Relaxed structures: Fm-3m Au(111) on Pm-3m MgAu(110)

16 cells of Au(111) on 8 of MgAu(110), with [2-31] along [1-12]; the film is strained by +3.9% and −1.6% in the plane and −1.5% along its normal. The learned potential PET-MAD placed the film on the substrate, for up to three pairs of terminations. DFT then relaxed up to 6 Å on each side of the interface, with the rest of the substrate held and the rest of the film rigid, and the same atoms of each slab alone.

The interface (Au120Mg40), relaxed in r2SCAN+rVV10:
160
Lattice="6.5066 4.6009 0 -6.5066 13.8026 0 0 0 34.56" pbc="T T F"
Mg -0.001 0 6.755
Mg 0 4.601 6.755
Mg 3.253 4.601 6.755
Mg -3.254 9.202 6.755
Mg -0.001 9.202 6.755
Mg 3.253 9.202 6.755
Mg -3.254 13.803 6.755
Mg -0.001 13.803 6.755
Au 1.627 2.298 6.918
Au -1.626 6.899 6.918
Au 1.627 6.899 6.918
Au 4.88 6.899 6.918
Au -4.88 11.5 6.918
Au -1.626 11.5 6.918
Au 1.627 11.5 6.918
Au -1.626 16.101 6.918
Mg -0.002 2.301 9.114
Mg 3.252 2.301 9.114
Au -1.63 4.6 9.11
Au 1.624 4.6 9.11
Au 4.877 4.6 9.11
Mg -0.002 6.902 9.114
Mg 3.252 6.902 9.114
Au -1.63 9.201 9.11
Au 1.623 9.201 9.11
Mg -3.255 11.503 9.114
Mg -0.002 11.503 9.114
Mg 3.252 11.503 9.114
Au -4.883 13.802 9.11
Au -1.63 13.802 9.11
Au 1.624 13.802 9.11
Mg -0.002 16.104 9.114
Mg 0 0 11.406
Au 1.627 2.3 11.406
Mg 0 4.601 11.406
Mg 3.253 4.601 11.406
Au -1.627 6.901 11.406
Au 1.627 6.901 11.406
Au 4.88 6.901 11.406
Mg -3.253 9.202 11.406
Mg 0 9.202 11.406
Mg 3.253 9.202 11.406
Au -4.88 11.502 11.406
Au -1.627 11.502 11.406
Au 1.627 11.502 11.406
Mg -3.253 13.803 11.406
Mg 0 13.803 11.406
Au -1.627 16.103 11.406
Mg -3.222 6.881 13.64
Mg -0.008 11.555 13.65
Mg 0.001 2.268 13.694
Mg 3.24 2.326 13.689
Mg -0.046 6.881 13.668
Mg 3.181 6.877 13.707
Au 1.571 9.205 13.741
Mg -3.195 11.539 13.669
Mg 0.047 16.13 13.697
Au -1.646 4.546 13.827
Au 4.87 4.601 13.799
Au -1.618 9.219 13.755
Au 1.7 13.831 13.774
Au 1.563 4.583 13.852
Au -4.826 13.819 13.857
Au -1.614 13.86 13.854
Au 1.66 11.546 15.749
Au -1.679 6.727 15.893
Au 4.846 6.816 15.872
Au 1.402 6.871 15.936
Au -4.701 11.524 15.89
Au -1.549 11.691 15.913
Au -1.632 16.177 15.878
Au 1.628 2.282 15.955
Mg 3.204 4.632 16.117
Mg 3.079 9.075 16.065
Mg -3.104 9.209 16.119
Mg -0.074 9.276 16.069
Mg -6.476 13.755 16.122
Mg 0.16 13.95 16.103
Mg -0.072 4.455 16.192
Mg -3.193 13.902 16.246
Au 0.159 16.245 18.248
Au 4.888 4.572 18.337
Au 3.025 6.619 18.265
Au -1.292 10.355 18.337
Au 1.966 14.129 18.344
Au -0.716 2.86 18.414
Au 1.954 3.828 18.369
Au 0.016 5.997 18.386
Au -2.243 7.771 18.391
Au 1.095 8.624 18.356
Au -3.515 12.239 18.38
Au -0.847 13.204 18.414
Au -5.24 14.563 18.39
Au -2.576 15.504 18.43
Au 3.858 9.548 18.499
Au 1.491 11.374 18.452
Au 3.18 4.897 20.728
Au -0.865 8.892 20.721
Au -5.045 12.834 20.722
Au -1.341 16.665 20.747
Au -0.468 1.122 20.753
Au 2.325 2.025 20.769
Au 0.33 4.065 20.752
Au -1.651 6.107 20.811
Au 1.209 6.927 20.759
Au 4.023 7.745 20.758
Au 1.99 9.777 20.797
Au -3 10.807 20.755
Au -0.16 11.723 20.779
Au 2.71 12.645 20.77
Au -2.27 13.719 20.761
Au 0.576 14.584 20.752
Au 0.685 2.316 23.082
Au 3.532 3.179 23.082
Au -1.348 4.329 23.082
Au 1.498 5.191 23.082
Au 4.345 6.054 23.082
Au -0.535 7.204 23.082
Au 2.312 8.067 23.082
Au -2.568 9.217 23.082
Au 0.278 10.08 23.082
Au 3.125 10.943 23.082
Au -4.602 11.23 23.082
Au -1.755 12.093 23.082
Au 1.092 12.956 23.082
Au -3.788 14.106 23.082
Au -0.942 14.968 23.082
Au -0.128 17.844 23.082
Au -0.954 2.684 25.41
Au 1.893 3.547 25.41
Au 4.739 4.41 25.41
Au -0.141 5.56 25.41
Au 2.706 6.423 25.41
Au -2.174 7.573 25.41
Au 0.673 8.435 25.41
Au 3.519 9.298 25.41
Au -4.207 9.586 25.41
Au -1.361 10.448 25.41
Au 1.486 11.311 25.41
Au -3.394 12.461 25.41
Au -0.547 13.324 25.41
Au -5.427 14.474 25.41
Au -2.58 15.337 25.41
Au 0.266 16.199 25.41
Au 2.287 1.909 27.793
Au 0.254 3.921 27.793
Au 3.101 4.784 27.793
Au 5.947 5.647 27.793
Au -1.779 5.934 27.793
Au 1.067 6.797 27.793
Au 3.914 7.66 27.793
Au -0.966 8.81 27.793
Au 1.881 9.673 27.793
Au -2.999 10.823 27.793
Au -0.153 11.686 27.793
Au 2.694 12.548 27.793
Au -5.033 12.836 27.793
Au -2.186 13.698 27.793
Au 0.661 14.561 27.793
Au -1.373 16.574 27.793

The strained slab of Fm-3m Au(111) alone (Au80), relaxed in r2SCAN+rVV10:
80
Lattice="6.5066 4.6009 0 -6.5066 13.8026 0 0 0 23.04" pbc="T T F"
Au -0.884 2.814 6.853
Au 1.961 3.676 6.853
Au 4.808 4.538 6.853
Au -0.071 5.69 6.853
Au 2.776 6.552 6.853
Au -2.106 7.7 6.853
Au 0.74 8.563 6.853
Au 3.588 9.427 6.853
Au -4.139 9.714 6.853
Au -1.293 10.576 6.853
Au 1.553 11.438 6.853
Au -3.327 12.589 6.853
Au -0.479 13.452 6.853
Au -5.36 14.602 6.853
Au -2.514 15.464 6.853
Au 0.333 16.326 6.853
Au -0.513 1.162 9.204
Au 2.334 2.025 9.204
Au 0.302 4.038 9.204
Au 3.148 4.901 9.204
Au -1.732 6.051 9.204
Au 1.115 6.914 9.204
Au 3.962 7.777 9.204
Au -3.766 8.063 9.204
Au -0.92 8.926 9.203
Au 1.927 9.789 9.204
Au -2.952 10.939 9.204
Au -0.106 11.802 9.204
Au -4.986 12.952 9.204
Au -2.139 13.814 9.204
Au 0.707 14.677 9.204
Au -1.326 16.69 9.204
Au 0.679 2.376 11.519
Au 3.526 3.239 11.519
Au -1.355 4.389 11.519
Au 1.492 5.252 11.519
Au 4.339 6.115 11.519
Au -0.541 7.265 11.519
Au 2.305 8.127 11.519
Au -2.574 9.278 11.519
Au 0.272 10.14 11.519
Au 3.119 11.003 11.519
Au -4.608 11.291 11.519
Au -1.761 12.153 11.519
Au 1.085 13.016 11.519
Au -3.794 14.166 11.519
Au -0.948 15.029 11.519
Au -0.135 17.904 11.519
Au -0.96 2.745 13.848
Au 1.887 3.607 13.848
Au 4.733 4.47 13.848
Au -0.147 5.62 13.848
Au 2.7 6.483 13.848
Au -2.18 7.633 13.848
Au 0.667 8.496 13.848
Au 3.513 9.358 13.848
Au -4.213 9.646 13.848
Au -1.367 10.509 13.848
Au 1.48 11.371 13.848
Au -3.4 12.521 13.848
Au -0.553 13.384 13.848
Au -5.433 14.534 13.848
Au -2.587 15.397 13.848
Au 0.26 16.26 13.848
Au 2.281 1.969 16.23
Au 0.248 3.982 16.23
Au 3.095 4.845 16.23
Au 5.941 5.707 16.23
Au -1.786 5.995 16.23
Au 1.061 6.857 16.23
Au 3.908 7.72 16.23
Au -0.972 8.87 16.23
Au 1.875 9.733 16.23
Au -3.005 10.883 16.23
Au -0.159 11.746 16.23
Au 2.688 12.608 16.23
Au -5.039 12.896 16.23
Au -2.192 13.759 16.23
Au 0.655 14.621 16.23
Au -1.379 16.634 16.23
